Relaxed point defects in Hf4CN (I41md)

Each is one defect in a periodic cell, named by the atoms that it adds and removes. Nearby atoms may have rearranged, and its site needn't be the most stable one. Unless it was free, the lattice is the bulk crystal's, which may come from another functional.

One interstitial He atom (C8HeHf32N8), relaxed in r2SCAN with the lattice free:
49
Lattice="-7.6089 0.0107 -6.595 -0.0117 7.6053 -6.5938 0.0088 -7.6043 -6.5927" pbc="T T T"
N -7.559 -0.003 -18.102
He -5.876 1.029 -16.574
Hf -7.59 -1.568 -16.534
Hf -6.006 -3.784 -14.88
C -7.561 -0.004 -14.909
Hf -6.021 3.828 -14.899
Hf -5.286 -0.075 -14.772
Hf -2.211 -0.001 -14.836
Hf -7.533 -6.061 -13.17
C -7.56 -3.796 -13.238
Hf -3.742 -2.259 -13.232
Hf -7.577 -1.529 -13.186
N -3.757 -0.005 -13.174
Hf -7.546 1.542 -13.197
Hf -3.783 2.248 -13.249
C -7.571 3.809 -13.249
Hf -7.585 6.071 -13.193
C -3.754 -3.806 -11.595
Hf -5.32 -0.014 -11.59
Hf -2.219 0 -11.592
C -3.771 3.789 -11.595
Hf -6.025 -3.767 -11.534
N -7.57 0.015 -11.538
Hf -6.033 3.813 -11.547
Hf -3.648 -5.312 -9.888
N -7.592 -3.768 -9.885
Hf -3.744 -2.262 -9.892
Hf -7.582 -1.534 -9.943
C -3.768 -0.005 -9.946
Hf -7.568 1.559 -9.944
Hf -0.119 1.576 -9.94
Hf -3.767 2.265 -9.889
N -7.563 3.807 -9.885
Hf -3.779 5.348 -9.893
Hf -1.498 -3.816 -8.289
C -7.563 0.012 -8.292
Hf -1.526 3.803 -8.283
N -3.747 -3.803 -8.234
Hf -5.303 -0.014 -8.247
Hf -2.228 0.006 -8.241
N -3.768 3.794 -8.236
Hf -3.742 -2.261 -6.651
N -3.755 -0.009 -6.599
Hf -3.786 2.248 -6.639
Hf -5.297 -0.079 -5.064
Hf -1.501 -3.796 -4.955
Hf -2.206 -0.002 -4.99
Hf -1.499 3.785 -4.947
C -3.763 0.004 -3.35

One interstitial O atom (C12Hf48N12O), relaxed in r2SCAN with the lattice free:
73
Lattice="7.6454 -7.6754 -0.0037 7.5075 7.5374 -0.0009 -3.7568 -3.7669 9.884" pbc="T T T"
N 11.401 -0.1 0.011
N 3.79 -0.047 0.002
Hf 7.383 5.994 0.007
N 7.674 -7.622 1.647
Hf 6.086 -3.91 1.639
C 3.829 -3.827 1.59
Hf 9.167 -3.779 1.642
Hf 9.827 -0.16 1.593
Hf 2.238 -0.125 1.592
N 7.587 -0.07 1.646
Hf 5.344 0.011 1.593
Hf 12.919 0.089 1.603
Hf 6.016 3.559 1.634
C 3.741 3.71 1.588
Hf 9.086 3.792 1.64
O 5.672 5.677 1.605
Hf 7.728 -6.099 3.246
Hf 7.535 -1.617 3.242
Hf -0.143 -1.549 3.226
C 11.392 -0.094 3.231
C 3.785 -0.043 3.233
Hf 7.65 1.474 3.244
Hf 3.76 -5.357 3.297
N 7.623 -3.857 3.293
Hf 11.531 -2.359 3.256
Hf 3.882 -2.295 3.292
Hf 3.692 2.216 3.291
N 7.525 3.739 3.278
Hf 6.073 -3.912 4.886
N 3.819 -3.829 4.945
Hf 9.176 -3.81 4.891
Hf 1.575 -3.734 4.877
Hf 9.844 -0.16 4.928
Hf 2.257 -0.087 4.939
C 7.588 -0.071 4.886
C 0.008 0.008 4.876
Hf 5.326 0.013 4.934
Hf 5.998 3.655 4.905
N 3.766 3.774 4.937
Hf 5.398 -7.549 4.958
Hf 3.782 -5.383 6.531
C 7.611 -3.868 6.526
C 0.047 -3.798 6.534
Hf 3.875 -2.282 6.537
Hf 11.457 -2.348 6.531
Hf 3.711 2.217 6.543
N 3.859 -7.633 6.591
Hf 7.707 -6.132 6.585
Hf 7.536 -1.602 6.587
Hf -0.043 -1.537 6.572
N 3.801 -0.033 6.587
Hf 7.627 1.475 6.577
Hf 2.32 -7.682 8.18
Hf 5.42 -7.58 8.179
Hf -1.499 -3.855 8.226
Hf 6.093 -3.93 8.238
Hf 1.571 -3.76 8.233
C 3.835 -3.838 8.174
Hf 9.152 -3.777 8.2
Hf 2.245 -0.108 8.163
N 7.577 -0.061 8.232
N 0.013 0.006 8.248
Hf 5.334 0.028 8.189
C 3.76 3.775 8.186
C 3.873 -7.623 9.827
Hf 0.126 -6.053 9.825
Hf -0.064 -1.565 9.829
Hf 7.517 -1.605 9.822
C 3.777 -0.032 9.834
Hf 3.965 -9.882 9.867
Hf 7.795 -6.118 9.865
Hf 3.782 -5.373 9.875
Hf 3.893 -2.308 9.871

One interstitial B atom (BC12Hf48N12), relaxed in r2SCAN with the lattice free:
73
Lattice="7.6839 -7.719 -0.0058 7.4995 7.5347 -0.0009 -3.7542 -3.7641 9.872" pbc="T T T"
Hf 7.744 -6.197 0.019
Hf 7.521 -1.652 0.006
N 11.374 -0.152 0.012
N 3.782 -0.072 0.011
Hf 7.631 1.431 0.002
C 11.409 -3.961 1.602
C 3.826 -3.885 1.592
Hf 9.155 -3.83 1.637
Hf 2.231 -0.152 1.594
Hf 9.832 -0.22 1.604
N 7.58 -0.108 1.649
Hf 12.935 -0.084 1.601
Hf 5.327 -0.006 1.605
Hf 5.988 3.628 1.647
Hf 9.061 3.76 1.65
Hf 6.09 -3.987 1.651
N -0.008 -0.034 1.664
Hf -0.107 -1.591 3.24
Hf 7.496 -1.646 3.237
C 3.793 -0.108 3.239
C 11.385 -0.143 3.247
Hf 7.641 1.443 3.238
Hf 7.8 -6.16 3.301
Hf 3.764 -5.422 3.289
N 7.618 -3.881 3.297
Hf 3.918 -2.364 3.282
Hf 11.51 -2.413 3.274
Hf 3.602 2.174 3.334
N 7.526 3.687 3.304
Hf 5.428 -7.592 4.945
B 9.514 -5.868 4.916
Hf 6.073 -3.999 4.895
N 3.83 -3.894 4.948
N 11.456 -3.863 4.941
Hf 1.578 -3.79 4.895
Hf 9.142 -3.691 4.901
Hf 2.277 -0.322 4.932
Hf 9.84 -0.194 4.937
C -0.034 -0.127 4.893
C 7.577 -0.096 4.889
Hf 5.322 0 4.937
Hf 5.967 3.608 4.888
Hf 7.781 -6.161 6.537
Hf 3.762 -5.433 6.545
C 7.602 -3.871 6.545
C 0.016 -3.842 6.53
Hf 11.509 -2.396 6.545
Hf 3.588 2.174 6.493
N 3.874 -7.674 6.591
Hf 3.915 -2.347 6.552
Hf -0.112 -1.573 6.599
Hf 7.493 -1.626 6.6
N 3.782 -0.1 6.587
Hf 7.638 1.436 6.59
Hf 2.326 -7.747 8.184
Hf 5.433 -7.614 8.183
Hf 6.085 -3.983 8.231
C 11.407 -3.952 8.164
Hf -1.517 -3.898 8.235
C 3.821 -3.883 8.188
Hf 1.557 -3.77 8.227
Hf 9.152 -3.827 8.244
Hf 2.229 -0.155 8.187
N 7.571 -0.101 8.242
N -0.007 -0.029 8.238
Hf 5.319 0 8.177
C 3.876 -7.689 9.821
Hf 7.737 -6.177 9.813
Hf 0.129 -6.091 9.827
Hf 7.516 -1.659 9.83
C 3.772 -0.065 9.826
Hf -0.084 -1.577 9.85
Hf 3.661 2.206 9.854

One interstitial H atom (C12HHf48N12), relaxed in r2SCAN with the lattice free:
73
Lattice="7.5885 -7.5885 -0.0006 7.5834 7.5835 0.0009 -3.7916 -3.7908 9.8978" pbc="T T T"
Hf 7.573 -6.04 0.01
Hf 7.565 -1.528 0.01
N 3.78 0.011 0.019
N 11.361 0.008 0.021
Hf 7.567 1.542 0.009
Hf 7.57 6.059 0.015
C 3.776 -3.788 1.611
C 11.363 -3.783 1.612
Hf 2.226 0.028 1.598
Hf 5.327 0.013 1.619
Hf 9.81 0.008 1.617
Hf 12.912 0.01 1.615
Hf 9.103 3.778 1.637
N 7.571 -7.572 1.669
Hf 6.035 -3.788 1.661
Hf 9.107 -3.784 1.662
N 7.567 0.006 1.669
Hf 6.029 3.8 1.662
Hf 7.576 -6.029 3.269
Hf 3.777 -5.319 3.312
N 7.572 -3.786 3.317
Hf 3.794 -2.244 3.297
Hf 11.367 -2.249 3.312
Hf -0.024 -1.543 3.252
Hf 7.564 -1.542 3.268
C 3.767 0.012 3.26
C 11.361 0.01 3.259
Hf 7.574 1.56 3.268
Hf 3.768 2.265 3.315
N 7.577 3.8 3.315
H 1.878 -1.919 4.095
C 7.571 -7.587 4.914
Hf 1.539 -3.788 4.929
Hf 6.021 -3.783 4.915
Hf 9.121 -3.783 4.914
C 7.568 0.008 4.912
Hf 6.019 3.799 4.913
Hf 5.317 -7.579 4.958
N 3.782 -3.774 4.969
N 11.365 -3.784 4.969
Hf 2.237 0.017 4.974
Hf 5.312 0.016 4.957
Hf 9.825 0.007 4.959
N 3.776 -7.573 6.616
Hf 7.575 -6.039 6.608
Hf 3.773 -5.333 6.564
C -0.019 -3.78 6.559
C 7.573 -3.785 6.56
Hf 3.802 -2.233 6.583
Hf 11.368 -2.233 6.564
Hf -0.042 -1.524 6.632
Hf 7.566 -1.528 6.609
N 3.782 0.011 6.618
Hf 7.571 1.546 6.61
Hf 3.775 2.255 6.565
Hf 2.228 -7.577 8.215
Hf 5.325 -7.568 8.214
C 3.78 -3.785 8.21
C 11.363 -3.785 8.209
Hf 2.226 0.006 8.211
Hf 5.328 0.013 8.22
N 7.569 -7.571 8.268
Hf -1.553 -3.784 8.263
Hf 1.52 -3.774 8.258
Hf 6.037 -3.788 8.26
Hf 9.108 -3.782 8.261
N 7.571 0.01 8.267
C 3.778 -7.576 9.86
Hf -0.014 -6.023 9.865
Hf 7.574 -6.026 9.865
Hf -0.016 -1.536 9.862
Hf 7.568 -1.541 9.864
C 3.772 0.01 9.858

One interstitial F atom (C12FHf48N12), relaxed in r2SCAN with the lattice free:
73
Lattice="7.6071 -7.622 0.0014 7.5712 7.586 -0.0017 3.7853 3.791 9.8996" pbc="T T T"
Hf 7.621 -6.072 0.013
Hf 7.565 -1.561 0.012
N 3.798 0 0.017
Hf 7.568 1.517 0.045
Hf 7.543 6.064 0.008
Hf 9.835 -0.05 1.624
Hf 2.244 -0.011 1.612
Hf 5.344 0 1.624
Hf 12.934 0.001 1.608
C 3.796 3.788 1.614
C 11.388 3.782 1.614
Hf 6.073 -3.817 1.668
Hf 9.144 -3.803 1.66
N 7.59 -0.018 1.675
N 15.175 -0.023 1.669
Hf 6.051 3.772 1.657
Hf 9.123 3.816 1.672
N 7.611 -3.814 3.32
Hf 11.413 -2.281 3.305
Hf 7.593 -1.566 3.267
C 3.789 -0.004 3.261
C 11.397 -0.018 3.258
Hf 7.594 1.54 3.266
Hf 15.196 1.526 3.269
Hf 11.379 2.242 3.306
Hf 3.778 2.259 3.315
N 7.576 3.79 3.315
Hf 11.381 5.322 3.306
Hf 7.563 6.039 3.256
Hf 9.15 -3.794 4.92
C 7.602 -0.012 4.903
Hf 6.031 3.78 4.913
Hf 9.13 3.793 4.903
Hf 13.622 3.758 4.909
C 7.578 7.584 4.904
N 11.392 -3.813 4.963
Hf 5.338 0.023 4.955
Hf 9.858 -0.023 4.953
Hf 12.928 -0.01 4.96
N 11.376 3.781 4.961
Hf 9.834 7.569 4.957
Hf 11.356 5.329 6.528
Hf 11.408 -2.265 6.562
Hf 7.59 -1.538 6.584
N 11.397 -0.02 6.616
Hf 7.625 1.542 6.595
Hf 15.222 1.494 6.606
Hf 11.354 2.223 6.562
Hf 3.75 2.261 6.559
C 7.584 3.794 6.558
C 15.155 3.784 6.577
Hf 7.574 6.049 6.608
N 11.386 7.577 6.623
C 11.393 -3.803 8.21
Hf 9.846 -0.044 8.214
Hf 12.949 0.008 8.216
C 11.384 3.807 8.206
Hf 9.832 7.574 8.212
Hf 12.933 7.804 8.207
N 7.625 0.019 8.269
Hf 13.635 3.532 8.253
Hf 6.045 3.768 8.258
Hf 9.123 3.816 8.26
Hf 16.719 3.769 8.259
F 13.503 5.701 8.294
N 7.593 7.574 8.264
C 11.404 7.563 9.85
C 11.395 -0.026 9.862
Hf 15.228 1.502 9.868
Hf 7.627 1.554 9.879
N 15.149 3.779 9.897
Hf 7.575 6.033 9.863
Hf 15.159 6.034 9.892

One interstitial Zn atom (C12Hf48N12Zn), relaxed in r2SCAN with the lattice free:
73
Lattice="7.7357 -7.7059 -0.0013 7.5483 7.5185 0.004 -3.7724 -3.7558 9.8859" pbc="T T T"
Hf 7.77 -6.14 0.01
Hf 7.582 -1.615 0.022
N 11.445 -0.119 0.022
N 3.835 -0.022 0.017
Hf 7.69 1.46 0.019
Hf 7.485 6.01 0.031
C 11.512 -3.928 1.624
C 3.924 -3.848 1.61
Hf 9.891 -0.164 1.615
Hf 2.245 0.044 1.556
Hf 5.383 0.049 1.627
Hf 12.977 -0.017 1.61
N 7.663 -7.667 1.66
Hf 6.193 -3.993 1.657
Hf 9.25 -3.848 1.66
N 7.638 -0.086 1.679
Hf 6.042 3.645 1.659
Hf 9.154 3.728 1.658
Hf 7.798 -6.149 3.267
Hf 3.815 -5.379 3.316
N 7.743 -3.918 3.326
Hf 4.326 -2.381 3.311
Hf 11.561 -2.384 3.313
Zn 2.022 -1.77 3.323
Hf 7.593 -1.645 3.276
Hf -0.382 -1.493 3.27
C 3.83 -0.067 3.27
C 11.416 -0.107 3.267
Hf 7.682 1.473 3.268
Hf 3.725 2.223 3.324
N 7.531 3.702 3.323
C 7.669 -7.655 4.928
Hf 6.188 -4.001 4.934
Hf 9.268 -3.851 4.927
Hf 1.612 -3.798 4.931
C 7.644 -0.079 4.914
Hf 6.03 3.652 4.926
Hf 5.421 -7.543 4.977
N 11.519 -3.918 4.97
N 3.932 -3.847 4.972
Hf 9.906 -0.162 4.975
Hf 2.252 0.074 5.044
Hf 5.373 0.058 4.964
N 3.902 -7.633 6.625
Hf 7.773 -6.14 6.63
Hf 3.825 -5.379 6.568
C 7.71 -3.874 6.574
C 0.048 -3.774 6.558
Hf 11.566 -2.365 6.563
Hf 3.93 -2.28 6.55
Hf 7.587 -1.613 6.611
Hf -0.055 -1.505 6.61
N 3.839 -0.022 6.632
Hf 7.686 1.464 6.618
Hf 3.747 2.243 6.582
Hf 2.357 -7.677 8.209
Hf 5.476 -7.586 8.214
C 11.509 -3.915 8.213
C 3.873 -3.822 8.205
Hf 1.599 -3.739 8.245
Hf 2.264 -0.055 8.215
Hf 5.383 0.017 8.227
N 7.735 -7.674 8.269
Hf 6.143 -3.919 8.262
Hf -1.499 -3.816 8.261
Hf 9.237 -3.824 8.264
N 7.646 -0.068 8.271
C 3.928 -7.632 9.845
Hf 7.794 -6.125 9.87
Hf 0.155 -6.036 9.865
Hf 7.595 -1.621 9.857
Hf -0.033 -1.52 9.85
C 3.825 -0.015 9.861

One interstitial Cu atom (C12CuHf48N12), relaxed in r2SCAN with the lattice free:
73
Lattice="7.6285 -7.6289 0.019 7.615 7.6154 -0.0026 -3.7969 -3.8216 9.8912" pbc="T T T"
N 3.852 0.025 0.02
N 11.38 0.051 0.017
Hf 7.651 1.531 0.016
Cu 5.711 5.564 0.794
C 3.826 -3.784 1.613
Hf 2.295 0.029 1.616
Hf 5.394 0.025 1.628
Hf 9.888 0.004 1.623
Hf 12.988 0.208 1.639
C 3.805 3.784 1.597
N 7.686 -7.573 1.674
Hf 6.091 -3.826 1.672
Hf 9.175 -3.825 1.67
N 7.652 -0.04 1.669
Hf 9.178 3.795 1.662
Hf 6.117 3.454 1.759
Hf -0.048 -1.559 3.214
Hf 7.675 -6.063 3.285
Hf 3.803 -5.337 3.321
N 7.637 -3.813 3.324
Hf 3.837 -2.267 3.317
Hf 11.514 -2.289 3.289
Hf 7.632 -1.574 3.27
C 3.824 -0.013 3.266
C 11.456 -0.001 3.259
Hf 7.703 1.498 3.29
Hf 3.772 2.253 3.321
N 7.645 3.768 3.327
Hf 1.574 -3.794 4.91
Hf 6.084 -3.82 4.918
Hf 9.197 -3.809 4.928
C 0.013 -0.02 4.881
C 7.639 -0.028 4.928
Hf 6.082 3.774 4.919
Hf 5.373 -7.615 4.961
N 3.828 -3.808 4.973
N 11.45 -3.817 4.972
Hf 2.281 -0.017 4.966
Hf 5.37 0.004 4.96
Hf 9.909 -0.033 4.955
C 0.034 -3.812 6.549
N 3.817 -7.632 6.606
Hf 7.623 -6.089 6.598
Hf 3.826 -5.371 6.561
C 7.647 -3.822 6.567
Hf 3.817 -2.255 6.564
Hf 11.445 -2.275 6.558
Hf 7.642 -1.558 6.615
Hf 0.019 -1.54 6.59
N 3.818 -0.005 6.624
Hf 7.646 1.53 6.611
Hf 3.835 2.248 6.554
Hf 5.358 -7.678 8.192
Hf 2.275 -7.627 8.207
Hf -1.494 -3.773 8.24
C 3.822 -3.821 8.204
Hf 6.083 -3.779 8.238
Hf 2.267 0.048 8.239
Hf 5.384 -0.025 8.207
C 3.833 3.813 8.185
N 7.612 -7.634 8.258
Hf 9.177 -3.881 8.292
Hf 1.567 -3.808 8.251
N 7.641 0.006 8.262
Hf 7.354 -6.077 9.791
Hf 0.006 -1.554 9.848
Hf 7.613 -1.547 9.849
Hf 4.092 2.299 9.843
Hf 3.861 -9.891 9.905
C 3.808 -7.635 9.857
Hf 0.017 -6.058 9.861
Hf 3.844 -5.368 9.897
C 3.848 -0.024 9.873

One interstitial Ni atom (C12Hf48N12Ni), relaxed in r2SCAN with the lattice free:
73
Lattice="7.609 -7.6102 0.0279 7.6251 7.6264 -0.0072 -3.7992 -3.8358 9.8975" pbc="T T T"
N 3.839 0.031 0.024
N 11.366 0.069 0.016
Hf 7.626 1.558 0.017
Ni 5.754 5.441 0.677
C 3.824 -3.784 1.621
Hf 2.294 0.04 1.625
Hf 5.387 0.022 1.63
Hf 9.874 0.046 1.632
Hf 12.983 0.119 1.6
C 3.811 3.787 1.594
N 7.658 -7.555 1.688
Hf 6.084 -3.793 1.677
Hf 9.163 -3.809 1.681
N 7.64 -0.017 1.674
Hf 9.182 3.796 1.661
Hf 6.121 3.47 1.799
Hf -0.043 -1.569 3.223
C 11.456 0.005 3.249
Hf 7.637 -6.047 3.292
Hf 3.818 -5.338 3.322
N 7.628 -3.797 3.332
Hf 3.82 -2.261 3.322
Hf 11.503 -2.278 3.289
Hf 7.635 -1.557 3.273
C 3.823 -0.008 3.272
Hf 7.698 1.51 3.302
Hf 3.784 2.254 3.328
N 7.657 3.778 3.34
Hf 1.572 -3.806 4.92
Hf 6.076 -3.794 4.925
Hf 9.188 -3.804 4.933
C 0.01 -0.021 4.879
C 7.638 -0.016 4.935
Hf 6.086 3.788 4.934
Hf 5.354 -7.618 4.969
N 3.822 -3.807 4.978
Hf 2.277 0.002 4.971
Hf 5.366 0.001 4.968
Hf 9.907 -0.011 4.957
N 3.831 3.815 4.958
N 3.805 -7.625 6.616
Hf 7.587 -6.074 6.602
Hf 3.831 -5.366 6.57
C 0.036 -3.814 6.563
C 7.637 -3.806 6.571
Hf 11.425 -2.253 6.566
Hf 3.804 -2.247 6.571
Hf 0.026 -1.544 6.592
Hf 7.647 -1.545 6.625
N 3.82 0.003 6.629
Hf 7.634 1.539 6.619
Hf 3.857 2.252 6.554
Hf 5.344 -7.671 8.202
Hf 2.262 -7.612 8.218
Hf -1.502 -3.769 8.246
C 3.813 -3.809 8.212
Hf 6.071 -3.755 8.238
C 11.448 -3.794 8.215
Hf 5.381 -0.025 8.223
Hf 2.257 0.063 8.23
N 7.59 -7.614 8.271
Hf 9.169 -3.87 8.293
Hf 1.559 -3.819 8.268
N 7.637 0.011 8.269
Hf 7.371 -6.044 9.815
Hf 3.826 -9.876 9.919
C 3.801 -7.621 9.869
Hf -0.001 -6.066 9.873
Hf 3.84 -5.357 9.908
Hf 0.017 -1.559 9.859
Hf 7.63 -1.539 9.859
C 3.805 0.012 9.893
Hf 4.079 2.322 9.867
